Relaxed crystal structures

CaMnO3 (Pm-3m), relaxed in r2SCAN+U:
{"group": "Pm-3m", "cell": {"a": 3.728}, "sites": [["Ca", "1a", 0, 0, 0], ["Mn", "1b", 0.5, 0.5, 0.5], ["O", "3c", 0, 0.5, 0.5]]}

Mn2O3 (Immm), relaxed in r2SCAN+U:
{"group": "Immm", "cell": {"a": 2.954, "b": 3.905, "c": 9.222}, "sites": [["Mn", "4i", 0, 0, 0.153], ["O", "2b", 0, 0.5, 0.5], ["O", "4j", 0.5, 0, 0.3062]]}

Li2NiMn2O5 (Immm), relaxed in r2SCAN+U:
{"group": "Immm", "cell": {"a": 2.884, "b": 4.267, "c": 14.836}, "sites": [["Ni", "2a", 0, 0, 0], ["Mn", "4i", 0, 0, 0.1942], ["Li", "4i", 0, 0, 0.4173], ["O", "2d", 0.5, 0, 0.5], ["O", "4j", 0.5, 0, 0.1047], ["O", "4j", 0.5, 0, 0.2831]]}

LiMnO2 (P21/c), relaxed in r2SCAN+U:
{"group": "P2_1/c", "cell": {"a": 5.047, "b": 5.908, "c": 5.06, "beta": 108.47}, "sites": [["Li", "4e", 0.2429, 0.1242, 0.4935], ["Mn", "4e", 0.257, 0.625, 0.499], ["O", "4e", 0.034, 0.6439, 0.749], ["O", "4e", 0.4963, 0.1079, 0.2236]]}

MgMn2O4 (Pm), relaxed in r2SCAN+U:
{"group": "Pm", "cell": {"a": 2.93, "b": 4.062, "c": 6.225, "beta": 93.11}, "sites": [["Mg", "1a", 0, 0, 0], ["Mn", "1a", 0.0131, 0, 0.442], ["Mn", "1b", 0.4728, 0.5, 0.726], ["O", "1a", 0.4531, 0, 0.7276], ["O", "1a", 0.5234, 0, 0.2234], ["O", "1b", 0.9536, 0.5, 0.518], ["O", "1b", 0.9914, 0.5, 0.9246]]}
